Relaxed structures from a DFT study of a free-standing (011) film of 5 cation layers cut from polar orthorhombic (Pmn21) HfO2; indexed on a 3.4 × 5.1 × 3.8 Å cell, bare, faces named by its polarization as cut

They can include metastable forms, forms that only their symmetry keeps from distorting, and reference structures, such as a clean host or a free molecule. Many lattices were held, and may come from another functional. Learned potentials proposed many of the starting structures, and made any amorphous part.

A film (20 Hf and 40 O atoms), relaxed in r2SCAN+rVV10:
60
Lattice="6.8114 0 0 3.4057 6.3776 0 0 0 27.5" pbc="T T F"
O 3.406 0.34 7.011
O 6.811 0.339 7.011
O 5.109 3.943 7.032
O 8.514 3.942 7.033
Hf 3.406 4.725 7.806
Hf 6.812 4.725 7.806
Hf 1.703 1.372 7.916
Hf 5.108 1.371 7.916
O 3.406 2.474 8.437
O 6.811 2.473 8.438
O 5.108 5.922 8.776
O 8.514 5.921 8.777
O 3.406 4.474 9.922
O 6.811 4.474 9.922
O 1.703 1.65 10.104
O 5.108 1.649 10.104
Hf 3.406 2.581 10.742
Hf 6.811 2.581 10.741
Hf 5.108 5.655 10.832
Hf 8.514 5.655 10.833
O 3.406 0.238 11.41
O 6.811 0.239 11.409
O 5.108 3.758 11.677
O 8.514 3.758 11.677
O 3.405 2.295 12.856
O 6.812 2.296 12.856
O 5.108 5.857 13.126
O 8.515 5.857 13.127
Hf 3.405 0.415 13.73
Hf 6.811 0.415 13.731
Hf 5.108 3.494 13.771
Hf 8.513 3.494 13.77
O 3.405 4.429 14.375
O 6.811 4.431 14.373
O 1.702 1.613 14.645
O 5.108 1.613 14.645
O 3.405 0.151 15.824
O 6.811 0.151 15.824
O 5.109 3.67 16.09
O 8.512 3.67 16.09
Hf 3.405 4.631 16.667
Hf 6.811 4.632 16.668
Hf 1.702 1.327 16.759
Hf 5.107 1.328 16.759
O 3.405 2.262 17.395
O 6.81 2.257 17.399
O 5.108 5.812 17.578
O 8.513 5.812 17.578
O 3.405 4.367 18.724
O 6.811 4.364 18.724
O 1.704 1.434 19.063
O 5.105 1.434 19.064
Hf 3.405 2.541 19.584
Hf 6.811 2.534 19.584
Hf 5.108 5.561 19.695
Hf 8.512 5.562 19.694
O 5.108 3.569 20.489
O 8.514 3.569 20.489
O 3.405 6.347 20.468
O 6.81 6.339 20.473

A film (20 Hf and 40 O atoms), relaxed in r2SCAN+rVV10:
60
Lattice="6.8114 0 0 3.4057 6.3776 0 0 0 29.1" pbc="T T F"
O 5.519 4.939 7.02
O 7.118 0.866 7.545
O 8.554 4.126 7.451
Hf 3.751 5.079 7.909
O 3.926 3 7.966
O 3.369 0.67 8.177
Hf 1.939 2.214 8.188
Hf 6.895 5.021 8.426
Hf 5.292 1.539 8.457
O 6.753 2.935 8.976
O 8.915 5.974 9.166
O 4.949 5.2 9.505
O 2.15 2.503 10.146
O 4.981 1.814 10.511
O 7.142 4.86 10.726
Hf 6.979 2.743 11.078
O 7.194 0.729 11.222
Hf 8.662 6.182 11.302
Hf 5.146 5.586 11.485
O 3.209 4.687 11.606
Hf 3.446 2.693 11.75
O 3.243 0.57 12.081
O 5.419 3.59 12.268
O 8.305 2.863 12.629
O 5.426 0.224 13.311
O 4.889 5.834 13.688
O 3.667 2.508 13.88
Hf 3.478 0.371 14.224
O 7.099 4.746 14.358
Hf 5.168 3.87 14.474
Hf 8.453 3.228 14.625
O 6.521 2.353 14.742
Hf 6.736 0.35 14.876
O 3.141 4.591 15.22
O 1.92 1.265 15.412
O 4.789 0.497 15.789
O 5.315 4.237 16.47
O 8.201 3.509 16.832
O 0.16 0.151 17.019
Hf 3.363 4.406 17.35
O 3.6 2.412 17.493
Hf 1.663 1.513 17.615
Hf 4.959 0.917 17.798
O 6.427 6.37 17.879
Hf 6.641 4.356 18.022
O 6.479 2.239 18.374
O 8.639 5.285 18.589
O 4.659 4.595 18.954
O 1.86 1.902 19.595
O 4.705 1.126 19.934
O 6.868 4.165 20.124
Hf 8.329 5.56 20.642
Hf 6.726 2.079 20.674
O 0.035 0.052 20.92
Hf 4.87 4.886 20.912
O 2.884 4.1 21.137
Hf 3.058 2.021 21.191
O 5.066 2.973 21.649
O 6.502 6.233 21.555
O 1.29 2.16 22.08
